Relaxed surfaces of TaAl2 (I41/amd)

Miller indices refer to the conventional cell with roughly a = 3.9 Å, c = 25.5 Å. A slab's termination, or an adsorbate's site, needn't be the most stable one. Unless it was free, the lattice is the bulk crystal's, which may come from another functional.

A (116) slab (40 Al and 20 Ta atoms), relaxed in r2SCAN:
60
Lattice="5.5661 0 0 0 14.9015 0 0 0 24.3219" pbc="T T F"
Al 1.395 4.176 7.327
Al 2.76 6.685 7.325
Al 5.539 6.722 7.311
Al 5.562 11.626 7.327
Al 4.198 14.135 7.325
Al 1.418 14.173 7.311
Al 2.831 1.812 7.378
Al 4.127 9.263 7.378
Ta 0.046 1.663 7.703
Ta 1.345 9.113 7.703
Ta 4.207 4.301 7.778
Ta 2.75 11.752 7.778
Ta 2.81 0.095 9.782
Al 4.18 2.57 9.846
Al 0.025 5.167 9.82
Al 2.795 5.154 9.826
Ta 4.148 7.546 9.782
Al 2.778 10.021 9.846
Al 1.367 12.618 9.82
Al 4.163 12.605 9.826
Al 0.008 0.189 9.914
Ta 1.412 2.725 9.874
Al 1.383 7.64 9.914
Ta 5.546 10.176 9.874
Ta 1.39 5.909 12.033
Ta 0.001 13.36 12.033
Al 1.394 0.991 12.128
Al 5.562 3.536 12.139
Al 5.563 8.442 12.128
Al 1.396 10.986 12.139
Al 2.779 3.569 12.183
Al 4.177 6.114 12.194
Al 4.179 11.02 12.183
Al 2.78 13.565 12.194
Ta 4.174 1.196 12.289
Ta 2.784 8.647 12.289
Ta 4.195 4.38 14.448
Al 2.791 6.916 14.408
Ta 2.763 11.831 14.448
Al 4.166 14.366 14.408
Al 2.808 1.938 14.501
Al 0.012 1.951 14.496
Al 1.397 4.535 14.476
Ta 0.027 7.01 14.539
Al 1.38 9.402 14.496
Al 4.15 9.388 14.501
Al 5.561 11.985 14.476
Ta 1.365 14.461 14.539
Ta 1.424 2.804 16.544
Ta 5.533 10.255 16.544
Ta 2.829 5.442 16.619
Ta 4.128 12.893 16.619
Al 0.048 5.293 16.944
Al 1.344 12.744 16.944
Al 2.756 0.383 17.011
Al 5.543 0.42 16.997
Al 4.178 2.929 16.995
Al 4.202 7.833 17.011
Al 1.415 7.871 16.997
Al 2.779 10.38 16.995

A (114) slab (40 Al and 20 Ta atoms), relaxed in r2SCAN:
60
Lattice="5.5661 0 0 2.783 13.5399 0 0 0 27.3098" pbc="T T F"
Al 2.856 1.892 7.471
Ta 5.686 1.723 7.758
Al 4.244 12.925 7.778
Al 7.021 12.915 7.79
Al 2.808 10.456 8.183
Al 6.934 8.155 8.617
Ta 5.561 10.647 8.615
Al 5.558 5.645 8.935
Ta 4.155 8.064 8.95
Al 2.767 5.673 8.96
Al 4.158 3.185 9.471
Ta 1.386 3.302 9.655
Ta 2.85 0.624 10.065
Al 5.601 0.779 10.171
Al 6.969 11.838 10.486
Al 4.173 11.852 10.491
Al 5.576 9.302 10.936
Ta 2.776 9.475 10.94
Ta 6.921 6.844 11.259
Al 4.154 6.976 11.37
Al 2.76 4.533 11.665
Al 5.545 4.507 11.658
Al 1.384 1.979 12.145
Ta 4.151 2.197 12.213
Ta 2.786 12.954 12.534
Al 5.566 13.217 12.657
Al 4.184 10.639 13.041
Al 6.981 10.666 13.063
Al 2.786 8.146 13.43
Ta 5.579 8.361 13.556
Ta 4.162 5.656 13.753
Al 1.389 5.872 13.879
Al 2.76 3.352 14.247
Al 5.557 3.378 14.269
Al 4.174 0.8 14.653
Ta 1.388 1.064 14.776
Ta 5.59 11.821 15.096
Al 2.79 12.039 15.164
Al 6.98 9.485 15.645
Al 4.195 9.511 15.652
Al 5.586 7.041 15.94
Ta 2.82 7.173 16.051
Ta 1.399 4.543 16.37
Al 4.165 4.716 16.373
Al 2.771 2.179 16.824
Al 5.567 2.165 16.819
Al 4.14 13.239 17.138
Ta 6.891 13.393 17.244
Ta 2.789 10.715 17.654
Al 5.583 10.832 17.839
Ta 5.586 5.953 18.36
Al 6.974 8.345 18.35
Al 4.182 8.372 18.375
Ta 4.18 3.37 18.695
Al 2.806 5.863 18.693
Al 1.367 3.561 19.127
Al 2.72 1.102 19.519
Al 5.497 1.092 19.532
Ta 4.054 12.295 19.552
Al 6.885 12.126 19.839

A (118) slab (48 Al and 24 Ta atoms), relaxed in r2SCAN with the first 27 atoms held:
72
Lattice="5.5661 0 0 2.783 16.6214 0 0 0 27.0873" pbc="T T F"
Ta 4.175 7.694 11.371
Al 2.783 10.034 11.606
Al 5.566 10.008 11.583
Ta 6.958 12.347 11.819
Al 4.175 12.563 12.014
Al 5.566 14.858 12.21
Ta 2.783 15.073 12.404
Al 1.392 0.791 12.64
Al 4.175 0.765 12.617
Ta 2.783 3.104 12.852
Al 5.566 3.32 13.047
Al 4.175 5.615 13.243
Ta 1.392 5.831 13.437
Al 2.783 8.144 13.65
Al 5.566 8.17 13.673
Ta 4.175 10.483 13.886
Al 6.958 10.699 14.08
Al 2.783 12.994 14.276
Ta 5.566 13.209 14.471
Al 4.175 15.523 14.683
Al 6.958 15.548 14.706
Ta 5.566 1.24 14.919
Al 2.783 1.456 15.114
Al 1.392 3.751 15.31
Ta 4.175 3.967 15.504
Al 2.783 6.306 15.74
Al 5.566 6.28 15.717
Al 2.717 14.048 7.448
Al 5.558 14.036 7.429
Al 4.124 16.437 7.686
Al 2.768 2.149 7.97
Ta 6.905 16.309 7.968
Al 1.405 4.576 8.288
Al 4.2 4.625 8.294
Ta 5.52 2.183 8.418
Al 5.607 7.086 8.715
Ta 2.823 6.909 9.015
Al 4.194 9.412 8.982
Al 5.592 11.841 9.312
Al 2.788 11.85 9.317
Ta 7.017 9.457 9.425
Ta 4.163 14.204 9.783
Al 6.954 14.384 9.938
Al 5.573 0.143 10.219
Ta 2.772 0.306 10.305
Al 1.385 2.701 10.557
Al 4.158 2.718 10.573
Ta 5.601 5.056 10.833
Al 2.799 5.139 10.99
Al 1.382 7.488 11.244
Ta 6.962 8.678 16.031
Al 4.172 8.82 16.095
Al 5.563 11.187 16.348
Ta 2.805 11.247 16.504
Al 6.93 13.585 16.746
Al 4.152 13.621 16.771
Ta 5.584 16.026 17.043
Al 2.794 16.184 17.093
Ta 1.361 2.049 17.489
Al 4.162 2.008 17.456
Ta 4.216 6.834 17.901
Al 5.577 4.431 18.019
Al 2.781 4.437 18.053
Ta 5.598 9.415 18.34
Al 1.396 6.901 18.366
Al 2.819 9.229 18.647
Ta 2.69 14.175 18.901
Al 4.171 11.763 19.039
Al 6.954 11.715 19.051
Ta 4.111 0.025 19.3
Al 5.506 14.222 19.385
Al 4.105 16.565 19.52

A (118) slab (48 Al and 24 Ta atoms), relaxed in r2SCAN:
72
Lattice="5.5661 0 0 2.783 16.6214 0 0 0 27.1039" pbc="T T F"
Al 5.572 7.827 7.427
Al 4.188 10.267 7.696
Al 6.974 10.282 7.671
Ta 2.773 7.954 7.782
Al 2.821 12.722 8.11
Ta 5.598 12.547 8.415
Al 6.955 15.041 8.361
Al 2.758 0.914 8.669
Al 5.542 0.873 8.681
Ta 4.207 15.108 8.829
Al 1.34 3.382 9.063
Ta 4.133 3.215 9.348
Al 2.758 5.704 9.328
Ta 5.512 5.87 9.623
Al 4.166 8.3 9.911
Al 6.921 8.299 9.91
Ta 2.793 10.684 10.238
Al 5.561 10.761 10.398
Al 4.173 13.118 10.67
Ta 6.972 13.251 10.726
Al 2.79 15.652 10.974
Al 5.584 15.669 10.977
Ta 1.357 1.397 11.228
Al 4.162 1.482 11.368
Al 5.565 3.851 11.57
Ta 2.77 3.997 11.64
Al 1.368 6.358 11.912
Al 4.157 6.369 11.923
Ta 5.564 8.717 12.223
Al 2.78 8.945 12.409
Al 6.958 11.238 12.686
Ta 4.174 11.419 12.894
Al 5.563 13.749 13.073
Al 2.772 13.777 13.116
Ta 6.952 16.111 13.26
Al 4.175 16.276 13.442
Al 2.783 1.978 13.661
Ta 5.571 2.144 13.844
Al 1.394 4.506 14.031
Al 4.185 4.477 13.988
Ta 2.783 6.835 14.21
Al 5.565 7.017 14.418
Al 4.177 9.309 14.695
Ta 6.959 9.537 14.88
Al 2.8 11.885 15.181
Al 5.59 11.897 15.192
Ta 4.188 14.258 15.464
Al 6.959 14.404 15.534
Al 5.578 0.151 15.736
Ta 2.817 0.236 15.876
Al 1.374 2.585 16.127
Al 4.168 2.603 16.13
Ta 5.552 5.004 16.378
Al 2.785 5.137 16.434
Al 1.396 7.494 16.706
Ta 4.164 7.571 16.866
Al 2.792 9.955 17.193
Al 5.602 9.955 17.194
Ta 7.012 12.385 17.481
Al 4.199 12.551 17.776
Ta 2.825 15.04 17.756
Al 5.618 14.873 18.041
Ta 2.751 3.146 18.274
Al 1.417 0.719 18.435
Al 4.198 0.76 18.423
Al 5.568 3.213 18.743
Ta 1.359 5.708 18.689
Al 4.137 5.533 18.994
Ta 4.184 10.3 19.322
Al 2.77 7.987 19.408
Al 5.55 7.973 19.432
Al 6.952 10.428 19.677

A (001) slab (8 Al and 4 Ta atoms), relaxed in r2SCAN with the first 4 atoms held:
12
Lattice="3.9358 0 0 0 3.9358 0 0 0 25.3826" pbc="T T F"
Al 1.968 1.968 11.471
Ta 0 0 11.761
Al 0 1.968 13.621
Al 1.968 0 13.656
Al 0 0 7.435
Al 1.968 1.968 7.466
Ta 1.968 0 9.388
Al 0 1.968 9.591
Ta 0 0 15.588
Al 1.968 1.968 15.75
Ta 0 1.968 17.668
Al 1.968 0 17.773

A (217) slab (56 Al and 28 Ta atoms), relaxed in r2SCAN:
84
Lattice="8.8007 0 0 0.8801 13.7949 0 0 0 25.8919" pbc="T T F"
Al 3.664 12.542 7.513
Al 5.294 10.386 7.652
Al 7.073 7.861 7.884
Al 1.735 3.557 7.959
Ta 8.832 5.816 8.219
Al 7.97 10.646 8.232
Ta 3.385 1.331 8.292
Al 2.732 6.198 8.492
Ta 6.147 12.779 8.54
Al 4.39 3.905 8.592
Ta 0.881 8.4 8.704
Al 6.15 1.601 8.772
Al 1.813 10.984 8.902
Al 8.812 13.291 8.889
Al 3.591 8.68 9.192
Al 7.017 4.193 9.38
Ta 5.338 6.353 9.582
Ta 8.786 2.102 9.69
Ta 2.599 13.542 9.86
Al 4.381 11.397 10.006
Ta 6.162 9.308 10.061
Al 7.88 7.015 10.336
Al 0.863 4.65 10.393
Al 2.626 2.432 10.58
Al 4.38 0.344 10.659
Al 7.063 11.797 10.767
Al 8.782 9.514 10.978
Al 3.52 5.085 11.098
Ta 1.745 7.217 11.074
Ta 5.282 2.964 11.202
Ta 7.059 0.528 11.47
Al 0.887 12.18 11.499
Ta 2.625 10.098 11.578
Al 4.381 7.827 11.765
Al 6.149 5.445 11.973
Al 7.909 3.187 12.124
Al 0.88 1.121 12.215
Al 3.483 12.605 12.358
Al 5.262 10.262 12.527
Ta 7.02 7.965 12.731
Ta 1.756 3.812 12.783
Al 8.801 5.904 12.768
Ta 3.525 1.277 13.109
Al 6.16 12.98 13.123
Ta 7.941 10.919 13.161
Al 0.899 8.623 13.365
Al 2.678 6.28 13.534
Al 4.401 3.968 13.677
Al 6.172 1.903 13.768
Al 8.812 13.44 13.919
Al 1.78 11.057 14.127
Ta 3.535 8.787 14.314
Ta 7.022 4.562 14.422
Al 5.274 6.704 14.393
Ta 8.799 2.126 14.69
Al 1.76 0.004 14.794
Ta 4.415 11.668 14.818
Al 6.179 9.37 14.914
Al 7.898 7.088 15.125
Al 0.9 4.746 15.233
Al 2.654 2.658 15.312
Al 4.417 0.439 15.499
Al 7.081 11.87 15.555
Ta 8.799 9.576 15.83
Al 1.779 7.488 15.886
Ta 3.561 5.343 16.032
Ta 5.295 2.988 16.202
Ta 0.822 12.531 16.31
Al 7.064 0.897 16.512
Al 2.569 10.205 16.7
Al 6.149 5.594 17.003
Al 4.347 7.901 16.99
Al 7.931 3.489 17.119
Ta 5.28 10.485 17.188
Al 0.891 1.184 17.3
Ta 8.814 6.105 17.352
Al 3.429 12.686 17.4
Ta 1.895 3.758 17.599
Al 6.992 8.239 17.66
Ta 6.129 13.068 17.673
Al 3.545 1.533 17.932
Al 7.888 11.023 18.007
Al 0.866 8.499 18.24
Al 2.496 6.342 18.379
